Relaxed surfaces of YAl2Ge2 (P-3m1)

Miller indices refer to the conventional cell with roughly a = 4.2 Å, c = 6.7 Å. A slab's termination, or an adsorbate's site, needn't be the most stable one. Unless it was free, the lattice is the bulk crystal's, which may come from another functional.

A (01-12) slab (12 Al, 12 Ge and 6 Y atoms), relaxed in r2SCAN:
30
Lattice="4.2391 0 0 0 9.9092 0 0 0 28.5488" pbc="T T F"
Ge 2.12 2.344 7.627
Al 0 3.799 7.819
Al 0 6.472 8.04
Y 0 0.417 8.125
Ge 2.12 7.973 8.283
Ge 0 4.897 10.229
Al 2.12 6.316 10.308
Y 2.12 2.895 10.536
Al 2.12 9.254 10.547
Ge 0 0.716 10.996
Ge 2.12 7.554 12.548
Al 0 8.908 12.875
Y 0 5.492 13.075
Al 0 2.034 13.158
Ge 2.12 3.383 13.504
Ge 0 0.309 15.045
Al 2.12 1.658 15.391
Y 2.12 8.109 15.473
Al 2.12 4.694 15.674
Ge 0 6.047 16.001
Ge 2.12 2.976 17.553
Y 0 0.797 18.013
Al 0 4.348 18.002
Al 0 7.285 18.241
Ge 2.12 8.704 18.32
Ge 0 5.628 20.266
Y 2.12 3.275 20.424
Al 2.12 7.129 20.509
Al 2.12 9.802 20.73
Ge 0 1.348 20.922

A (01-11) slab (10 Al, 10 Ge and 5 Y atoms), relaxed in r2SCAN:
25
Lattice="4.2391 0 0 -2.1196 7.6 0 0 0 30.1505" pbc="T T F"
Al 2.12 4.442 8.09
Ge 0 5.639 8.35
Ge 2.12 2.076 8.686
Y 0 0.081 8.852
Al 0 3.254 9.621
Al 0 6.139 10.869
Ge 2.12 7.295 11.674
Y 2.12 1.831 11.85
Ge 0 3.918 12.092
Al 2.12 5.049 12.871
Al 0 0.285 14.098
Ge 2.12 1.448 14.823
Y 0 3.547 15.075
Ge 2.12 5.646 15.328
Al 0 6.808 16.052
Al 2.12 2.045 17.279
Ge 0 3.176 18.058
Y 2.12 5.262 18.301
Ge 0 7.399 18.476
Al 0 0.955 19.281
Al 0 3.84 20.529
Y 0 7.013 21.299
Ge 2.12 5.018 21.465
Ge 0 1.454 21.801
Al 2.12 2.652 22.061

A (01-13) slab (12 Al, 12 Ge and 6 Y atoms), relaxed in r2SCAN:
30
Lattice="4.2391 0 0 -2.1196 12.8678 0 0 0 26.4904" pbc="T T F"
Ge 2.12 2.056 7.652
Al 0 3.373 7.902
Y 0 0.254 8.534
Al 2.12 9.465 9.14
Ge 0 10.952 9.09
Al 2.12 6.82 9.337
Ge 0 5.376 9.383
Y 2.12 3.324 10.393
Al 0 12.655 11.081
Ge 0 1.223 11.251
Al 0 9.685 11.371
Ge 2.12 8.266 11.536
Y 0 6.338 12.207
Al 0 2.985 13.083
Ge 2.12 4.396 13.164
Ge 0 11.315 13.327
Al 2.12 12.726 13.407
Y 2.12 9.373 14.284
Ge 0 7.445 14.954
Al 2.12 6.026 15.12
Ge 0 1.62 15.24
Al 2.12 3.055 15.41
Y 0 12.387 16.098
Ge 2.12 10.335 17.107
Al 0 8.891 17.153
Ge 2.12 4.759 17.401
Al 0 6.245 17.351
Y 0 2.589 17.956
Al 2.12 12.338 18.589
Ge 2.12 0.787 18.838

A (0001) slab (4 Al, 4 Ge and 2 Y atoms), relaxed in r2SCAN:
10
Lattice="4.2391 0 0 -2.1196 3.6712 0 0 0 26.702" pbc="T T F"
Al 0 2.447 7.76
Ge 2.12 1.224 8.071
Y 0 0 10.025
Ge 0 2.447 11.746
Al 2.12 1.224 12.392
Al 0 2.447 14.31
Ge 2.12 1.224 14.956
Y 0 0 16.677
Ge 0 2.447 18.631
Al 2.12 1.224 18.942
